Relaxed surfaces of Tb3Ni2B2N3 (I4/mmm)

Miller indices refer to the conventional cell with roughly a = 3.5 Å, c = 20.1 Å. A slab's termination, or an adsorbate's site, needn't be the most stable one. Unless it was free, the lattice is the bulk crystal's, which may come from another functional.

A (001) slab (2 B, 3 N, 2 Ni and 3 Tb atoms), relaxed in RPBE with the first 6 atoms held:
10
Lattice="3.5274 0 0 0 3.5274 0 0 0 23.1467" pbc="T T F"
N 0 0 6.423
Tb 1.764 1.764 6.664
B 0 0 7.893
Ni 1.764 0 9.131
Ni 0 1.764 9.131
B 1.764 1.764 10.356
Tb 0 0 11.671
N 1.764 1.764 11.832
N 0 0 14.068
Tb 1.764 1.764 14.13

A (001) slab (2 B, 3 N, 2 Ni and 3 Tb atoms), relaxed in RPBE with the first 5 atoms held:
10
Lattice="3.5274 0 0 0 3.5274 0 0 0 23.1467" pbc="T T F"
Tb 1.764 1.764 6.514
N 0 0 6.569
N 1.764 1.764 8.825
Tb 0 0 8.951
B 1.764 1.764 10.291
Ni 1.764 0 11.516
Ni 0 1.764 11.516
B 0 0 12.754
Tb 1.764 1.764 13.982
N 0 0 14.223

A (001) slab with O added as an adsorbate (8 B, 12 N, 8 Ni, 1 O and 12 Tb atoms), relaxed in RPBE with the first 20 atoms held:
41
Lattice="7.0549 0 0 0 7.0549 0 0 0 23.1467" pbc="T T F"
Tb 1.764 1.764 6.514
Tb 5.291 1.764 6.514
Tb 1.764 5.291 6.514
Tb 5.291 5.291 6.514
N 0 0 6.569
N 3.527 0 6.569
N 0 3.527 6.569
N 3.527 3.527 6.569
N 1.764 1.764 8.825
N 5.291 1.764 8.825
N 1.764 5.291 8.825
N 5.291 5.291 8.825
Tb 0 0 8.951
Tb 3.527 0 8.951
Tb 0 3.527 8.951
Tb 3.527 3.527 8.951
B 1.764 1.764 10.291
B 5.291 1.764 10.291
B 1.764 5.291 10.291
B 5.291 5.291 10.291
Ni 5.291 0 11.419
Ni 1.764 0 11.518
Ni 0.008 1.789 11.503
Ni 3.519 1.789 11.503
Ni 1.764 3.527 11.523
Ni 5.291 3.527 11.541
Ni 0.008 5.266 11.503
Ni 3.519 5.266 11.503
B 0.015 0 12.635
B 3.512 0 12.635
B 0.05 3.527 12.818
B 3.477 3.527 12.818
N 3.722 0 14.039
N 6.86 0 14.039
Tb 5.291 1.78 13.956
Tb 5.291 5.275 13.956
N 0.036 3.527 14.26
N 3.492 3.527 14.26
Tb 1.764 1.608 14.476
Tb 1.764 5.447 14.476
O 1.764 0 15.861

A (001) slab with O added as an adsorbate (8 B, 12 N, 8 Ni, 1 O and 12 Tb atoms), relaxed in RPBE with the first 20 atoms held:
41
Lattice="7.0549 0 0 0 7.0549 0 0 0 23.1467" pbc="T T F"
Tb 1.764 1.764 6.514
Tb 5.291 1.764 6.514
Tb 1.764 5.291 6.514
Tb 5.291 5.291 6.514
N 0 0 6.569
N 3.527 0 6.569
N 0 3.527 6.569
N 3.527 3.527 6.569
N 1.764 1.764 8.825
N 5.291 1.764 8.825
N 1.764 5.291 8.825
N 5.291 5.291 8.825
Tb 0 0 8.951
Tb 3.527 0 8.951
Tb 0 3.527 8.951
Tb 3.527 3.527 8.951
B 1.764 1.764 10.291
B 5.291 1.764 10.291
B 1.764 5.291 10.291
B 5.291 5.291 10.291
Ni 1.854 0.002 11.514
Ni 5.233 0.013 11.47
Ni 3.535 1.766 11.519
Ni 0.002 1.854 11.514
Ni 1.766 3.535 11.519
Ni 0.013 5.233 11.47
Ni 5.264 3.514 11.555
Ni 3.514 5.264 11.555
B 0.105 0.105 12.315
B 3.499 3.499 12.772
B 7.024 3.469 12.821
B 3.469 7.024 12.821
N 6.352 6.352 13.124
Tb 5.617 1.376 14.144
Tb 1.827 1.827 14.106
Tb 1.376 5.617 14.144
N 3.436 3.436 14.22
N 6.995 3.598 14.263
Tb 5.013 5.013 14.281
N 3.598 6.995 14.263
O 0.454 0.454 15.189

A (001) slab with O2H added as an adsorbate (8 B, 1 H, 12 N, 8 Ni, 2 O and 12 Tb atoms), relaxed in RPBE with the first 24 atoms held:
43
Lattice="7.0549 0 0 0 7.0549 0 0 0 23.1467" pbc="T T F"
N 0 0 6.423
N 3.527 0 6.423
N 0 3.527 6.423
N 3.527 3.527 6.423
Tb 1.764 1.764 6.664
Tb 5.291 1.764 6.664
Tb 1.764 5.291 6.664
Tb 5.291 5.291 6.664
B 0 0 7.893
B 3.527 0 7.893
B 0 3.527 7.893
B 3.527 3.527 7.893
Ni 1.764 0 9.131
Ni 5.291 0 9.131
Ni 0 1.764 9.131
Ni 3.527 1.764 9.131
Ni 1.764 3.527 9.131
Ni 5.291 3.527 9.131
Ni 0 5.291 9.131
Ni 3.527 5.291 9.131
B 1.764 1.764 10.356
B 5.291 1.764 10.356
B 1.764 5.291 10.356
B 5.291 5.291 10.356
Tb 3.525 0.001 11.693
Tb 0.022 3.53 11.718
Tb 3.504 3.528 11.734
Tb 0.005 7.052 11.682
N 1.761 1.741 11.826
N 5.295 1.795 11.814
N 1.769 5.306 11.82
N 5.286 5.266 11.822
N 6.927 0.024 13.94
N 3.643 0.067 13.98
Tb 5.303 1.775 14.137
N 3.513 3.513 14.06
N 0.017 3.557 14.073
Tb 5.3 5.304 14.139
Tb 1.764 1.66 14.278
Tb 1.734 5.284 14.352
H 3.45 6.753 15.755
O 1.564 6.925 15.953
O 2.86 6.339 16.47

A (001) slab with O2H added as an adsorbate (8 B, 1 H, 12 N, 8 Ni, 2 O and 12 Tb atoms), relaxed in RPBE with the first 20 atoms held:
43
Lattice="7.0549 0 0 0 7.0549 0 0 0 23.1467" pbc="T T F"
Tb 1.764 1.764 6.514
Tb 5.291 1.764 6.514
Tb 1.764 5.291 6.514
Tb 5.291 5.291 6.514
N 0 0 6.569
N 3.527 0 6.569
N 0 3.527 6.569
N 3.527 3.527 6.569
N 1.764 1.764 8.825
N 5.291 1.764 8.825
N 1.764 5.291 8.825
N 5.291 5.291 8.825
Tb 0 0 8.951
Tb 3.527 0 8.951
Tb 0 3.527 8.951
Tb 3.527 3.527 8.951
B 1.764 1.764 10.291
B 5.291 1.764 10.291
B 1.764 5.291 10.291
B 5.291 5.291 10.291
Ni 7.052 5.284 11.45
Ni 1.775 0.01 11.508
Ni 5.274 0.009 11.512
Ni 0.006 1.768 11.545
Ni 3.525 1.763 11.512
Ni 1.767 3.514 11.528
Ni 5.282 3.52 11.516
Ni 3.528 5.291 11.533
B 7.047 3.535 12.72
B 7.054 7.048 12.679
B 3.524 0.027 12.777
B 3.529 3.497 12.777
Tb 1.762 5.29 13.939
Tb 5.262 5.298 13.956
N 7.038 6.893 14.104
N 3.509 0.062 14.238
Tb 5.384 1.759 14.183
N 3.535 3.464 14.23
N 7.014 3.672 14.159
Tb 1.729 1.743 14.38
O 0.119 1.536 15.964
H 0.38 3.435 16.046
O 0.818 2.72 16.576

A (001) slab with O2H added as an adsorbate (8 B, 1 H, 12 N, 8 Ni, 2 O and 12 Tb atoms), relaxed in RPBE with the first 20 atoms held:
43
Lattice="7.0549 0 0 0 7.0549 0 0 0 23.1467" pbc="T T F"
Tb 1.764 1.764 6.514
Tb 5.291 1.764 6.514
Tb 1.764 5.291 6.514
Tb 5.291 5.291 6.514
N 0 0 6.569
N 3.527 0 6.569
N 0 3.527 6.569
N 3.527 3.527 6.569
N 1.764 1.764 8.825
N 5.291 1.764 8.825
N 1.764 5.291 8.825
N 5.291 5.291 8.825
Tb 0 0 8.951
Tb 3.527 0 8.951
Tb 0 3.527 8.951
Tb 3.527 3.527 8.951
B 1.764 1.764 10.291
B 5.291 1.764 10.291
B 1.764 5.291 10.291
B 5.291 5.291 10.291
Ni 1.762 0.007 11.523
Ni 0.011 1.77 11.516
Ni 3.517 1.77 11.51
Ni 1.763 3.523 11.515
Ni 5.292 3.527 11.533
Ni 0.006 5.281 11.518
Ni 3.521 5.281 11.514
Ni 5.292 7.054 11.476
B 3.528 7.053 12.706
B 7.054 7.052 12.716
B 0.012 3.528 12.775
B 3.516 3.527 12.768
Tb 5.291 1.757 13.962
Tb 5.289 5.289 13.962
Tb 1.765 5.323 14.127
N 3.584 7.048 14.144
N 0.041 3.515 14.234
N 3.486 3.513 14.226
N 6.993 7.045 14.157
Tb 1.766 1.726 14.406
O 1.788 0.89 16.472
O 1.867 6.454 16.512
H 1.208 6.281 17.207

A (001) slab (8 B, 12 N, 8 Ni and 12 Tb atoms), relaxed in RPBE with the first 20 atoms held:
40
Lattice="7.0549 0 0 0 7.0549 0 0 0 23.1467" pbc="T T F"
Tb 1.764 1.764 6.514
Tb 5.291 1.764 6.514
Tb 1.764 5.291 6.514
Tb 5.291 5.291 6.514
N 0 0 6.569
N 3.527 0 6.569
N 0 3.527 6.569
N 3.527 3.527 6.569
N 1.764 1.764 8.825
N 5.291 1.764 8.825
N 1.764 5.291 8.825
N 5.291 5.291 8.825
Tb 0 0 8.951
Tb 3.527 0 8.951
Tb 0 3.527 8.951
Tb 3.527 3.527 8.951
B 1.764 1.764 10.291
B 5.291 1.764 10.291
B 1.764 5.291 10.291
B 5.291 5.291 10.291
Ni 1.764 0 11.519
Ni 5.291 0 11.519
Ni 0 1.764 11.519
Ni 3.527 1.764 11.519
Ni 1.764 3.528 11.519
Ni 5.291 3.527 11.519
Ni 0 5.291 11.519
Ni 3.527 5.291 11.519
B 0 0 12.76
B 3.527 0 12.761
B 0 3.527 12.761
B 3.527 3.527 12.761
Tb 1.764 1.764 13.987
Tb 5.291 1.764 13.987
Tb 1.764 5.291 13.987
Tb 5.291 5.291 13.987
N 0 0 14.23
N 3.527 0 14.23
N 0 3.528 14.23
N 3.527 3.527 14.23

A (001) slab with C added as an adsorbate (4 B, 1 C, 6 N, 4 Ni and 6 Tb atoms), relaxed in RPBE with the first 12 atoms held:
21
Lattice="3.5274 3.5274 0 -3.5274 3.5274 0 0 0 23.1467" pbc="T T F"
N 0 0 6.423
N 0 3.527 6.423
Tb -1.764 1.764 6.664
Tb 1.764 1.764 6.664
B 0 0 7.893
B 0 3.527 7.893
Ni 0 1.764 9.131
Ni -1.764 3.527 9.131
Ni 1.764 3.527 9.131
Ni 0 5.291 9.131
B -1.764 1.764 10.356
B 1.764 1.764 10.356
Tb 0 0 11.603
Tb 0 3.528 11.71
N -1.763 1.765 11.821
N 1.763 1.765 11.821
N 0 0 13.874
N 0 3.528 14.061
Tb -1.764 1.764 14.218
Tb 1.764 1.764 14.218
C 0 7.054 15.18
